Relaxed surfaces of Ho3Cu3AlSi2 (Pnma)

Miller indices refer to the conventional cell with roughly a = 7.1 Å, b = 12.6 Å, c = 7.3 Å. A slab's termination, or an adsorbate's site, needn't be the most stable one. Unless it was free, the lattice is the bulk crystal's, which may come from another functional.

A (101) slab (12 Al, 36 Cu, 36 Ho and 24 Si atoms), relaxed in r2SCAN:
108
Lattice="10.0451 0 0 0 12.8006 0 0 0 28.3665" pbc="T T F"
Al 0.298 3.2 7.705
Ho 3.375 3.2 7.714
Ho 3.328 7.449 7.732
Ho 3.328 11.752 7.732
Ho 8.372 0.921 7.753
Ho 8.372 5.479 7.753
Ho 8.367 9.6 7.762
Si 0.333 7.522 7.857
Si 0.333 11.679 7.857
Cu 5.332 9.6 8.111
Cu 5.295 1.015 8.175
Cu 5.295 5.385 8.175
Cu 1.271 1.047 8.448
Al 6.37 3.2 8.426
Cu 1.271 5.353 8.448
Cu 1.228 9.6 8.521
Si 6.333 7.507 8.56
Si 6.333 11.694 8.56
Si 3.382 1.095 9.724
Cu 8.549 3.2 9.684
Si 3.382 5.305 9.724
Cu 8.545 7.464 9.725
Al 3.39 9.6 9.716
Cu 8.545 11.737 9.725
Cu 4.356 3.2 10.447
Cu 4.384 7.436 10.493
Cu 4.384 11.765 10.493
Ho 1.393 3.2 10.592
Ho 1.381 7.355 10.594
Al 9.448 9.6 10.619
Ho 1.381 11.846 10.594
Ho 6.395 1.03 10.699
Si 9.316 1.117 10.661
Si 9.316 5.283 10.661
Ho 6.395 5.37 10.699
Ho 6.39 9.6 10.735
Al 5.493 3.2 12.686
Ho 8.573 3.2 12.7
Ho 8.581 7.363 12.709
Si 5.557 7.485 12.687
Si 5.557 11.716 12.687
Ho 8.581 11.838 12.709
Ho 3.5 1.001 12.752
Cu 0.553 1.06 12.787
Cu 0.553 5.34 12.787
Ho 3.5 5.399 12.752
Cu 0.556 9.6 12.801
Ho 3.488 9.6 12.771
Si 1.464 7.501 13.595
Cu 6.324 9.6 13.634
Si 1.464 11.7 13.595
Cu 6.347 1.048 13.652
Al 1.465 3.2 13.689
Cu 6.347 5.352 13.652
Cu 3.721 3.2 14.732
Cu 3.699 7.449 14.714
Al 8.58 9.6 14.677
Cu 3.699 11.752 14.714
Si 8.581 1.1 14.772
Si 8.581 5.3 14.772
Ho 6.557 3.2 15.596
Cu 9.489 3.2 15.566
Ho 6.545 7.402 15.615
Cu 9.492 7.46 15.579
Cu 9.492 11.741 15.579
Ho 6.545 11.799 15.615
Ho 1.464 0.963 15.658
Si 4.488 1.084 15.679
Si 4.488 5.316 15.679
Ho 1.464 5.438 15.658
Ho 1.472 9.6 15.666
Al 4.552 9.6 15.681
Ho 3.655 3.2 17.631
Al 0.597 3.2 17.747
Ho 3.65 7.43 17.667
Si 0.729 7.517 17.706
Si 0.729 11.683 17.706
Ho 3.65 11.77 17.667
Ho 8.664 0.954 17.772
Ho 8.664 5.446 17.772
Ho 8.652 9.6 17.775
Cu 5.661 1.036 17.873
Cu 5.661 5.365 17.873
Cu 5.689 9.6 17.919
Cu 1.5 1.064 18.642
Cu 1.5 5.337 18.642
Si 6.663 7.495 18.643
Si 6.663 11.705 18.643
Al 6.655 3.2 18.651
Cu 1.497 9.6 18.682
Si 3.712 1.106 19.807
Cu 8.817 3.2 19.846
Si 3.712 5.294 19.807
Cu 8.774 7.448 19.919
Al 3.675 9.6 19.94
Cu 8.774 11.753 19.919
Cu 4.75 7.416 20.191
Cu 4.75 11.785 20.191
Cu 4.713 3.2 20.255
Si 9.712 1.122 20.509
Si 9.712 5.278 20.509
Ho 6.717 1.049 20.634
Ho 1.678 3.2 20.605
Ho 6.717 5.352 20.634
Ho 1.673 7.322 20.613
Ho 1.673 11.879 20.613
Ho 6.67 9.6 20.653
Al 9.747 9.6 20.661

A (111) slab (12 Al, 36 Cu, 36 Ho and 24 Si atoms), relaxed in r2SCAN:
108
Lattice="10.0451 0 0 4.8428 13.7495 0 0 0 29.6552" pbc="T T F"
Ho 13.13 13.129 7.816
Si 10.994 10.939 7.932
Cu 10.255 13.127 8.07
Ho 3.286 1.425 8.441
Si 10.34 1.305 8.5
Cu 6.006 12.892 8.65
Ho 11.195 8.24 8.755
Si 3.983 8.169 8.938
Cu 13.209 10.404 8.877
Si 6.344 1.114 9.233
Ho 8.36 3.259 9.155
Al 8.292 12.304 9.268
Ho 6.207 9.976 9.388
Cu 5.273 3.19 9.637
Cu 9.273 10.11 9.605
Cu 1.259 3.101 9.841
Al 10.359 5.392 9.856
Ho 3.421 5.501 9.89
Cu 8.558 0.676 10.314
Al 4.296 12.076 10.314
Ho 11.279 12.116 10.561
Al 6.368 5.071 10.703
Cu 5.422 7.381 10.807
Ho 8.381 7.435 10.795
Cu 4.371 0.384 10.956
Si 3.364 2.691 11.041
Ho 1.394 0.462 11.152
Cu 11.267 7.039 11.542
Ho 3.39 9.242 11.538
Si 10.43 9.327 11.574
Cu 8.583 4.625 11.766
Ho 6.392 2.22 11.99
Si 9.3 2.31 11.972
Si 6.348 9.057 12.314
Ho 8.311 11.288 12.253
Cu 5.385 11.279 12.387
Cu 4.35 4.311 12.515
Ho 11.419 4.306 12.61
Si 3.388 6.526 12.656
Si 10.381 13.287 13.072
Ho 13.432 13.384 13.125
Cu 11.173 10.974 13.193
Cu 8.552 8.575 13.381
Si 9.312 6.225 13.459
Ho 6.337 6.343 13.464
Ho 3.49 1.459 13.816
Cu 0.554 1.499 13.905
Si 6.326 12.939 13.864
Ho 11.395 8.168 14.186
Cu 4.328 8.258 14.171
Al 13.423 10.578 14.165
Al 5.482 3.543 14.608
Ho 8.556 3.533 14.607
Cu 6.326 1.182 14.752
Cu 8.562 12.568 14.903
Ho 6.332 10.217 15.048
Al 9.406 10.206 15.047
Al 1.465 3.171 15.49
Cu 10.56 5.491 15.484
Ho 3.493 5.581 15.469
Cu 14.333 12.251 15.75
Si 8.562 0.811 15.792
Ho 11.398 12.291 15.839
Ho 8.551 7.406 16.191
Si 5.576 7.525 16.196
Cu 6.335 5.174 16.274
Ho 1.456 0.365 16.53
Cu 3.715 2.776 16.462
Si 4.506 0.463 16.583
Si 11.5 7.224 17
Ho 3.469 9.443 17.045
Cu 10.538 9.438 17.14
Cu 9.502 2.471 17.268
Si 8.54 4.692 17.342
Ho 6.577 2.461 17.402
Si 5.588 11.439 17.684
Ho 8.495 11.529 17.666
Cu 6.304 9.125 17.89
Si 4.458 4.423 18.082
Ho 11.498 4.507 18.118
Cu 3.621 6.71 18.113
Ho 13.494 13.287 18.503
Si 11.524 11.059 18.614
Cu 10.517 13.366 18.699
Cu 9.466 6.369 18.848
Ho 6.507 6.314 18.86
Al 8.52 8.678 18.953
Ho 3.609 1.634 19.095
Al 10.592 1.674 19.341
Cu 6.33 13.073 19.341
Ho 11.467 8.249 19.765
Al 4.529 8.357 19.799
Cu 13.629 10.648 19.814
Cu 5.615 3.64 20.05
Cu 9.615 10.559 20.018
Ho 8.681 3.774 20.267
Al 6.596 1.446 20.387
Si 8.544 12.636 20.422
Ho 6.528 10.49 20.5
Si 10.905 5.58 20.718
Cu 1.679 3.345 20.778
Ho 3.693 5.509 20.901
Cu 8.882 0.858 21.005
Ho 11.601 12.324 21.214
Si 4.548 12.444 21.155
Cu 4.633 0.622 21.585
Si 3.894 2.81 21.723
Ho 1.758 0.62 21.839
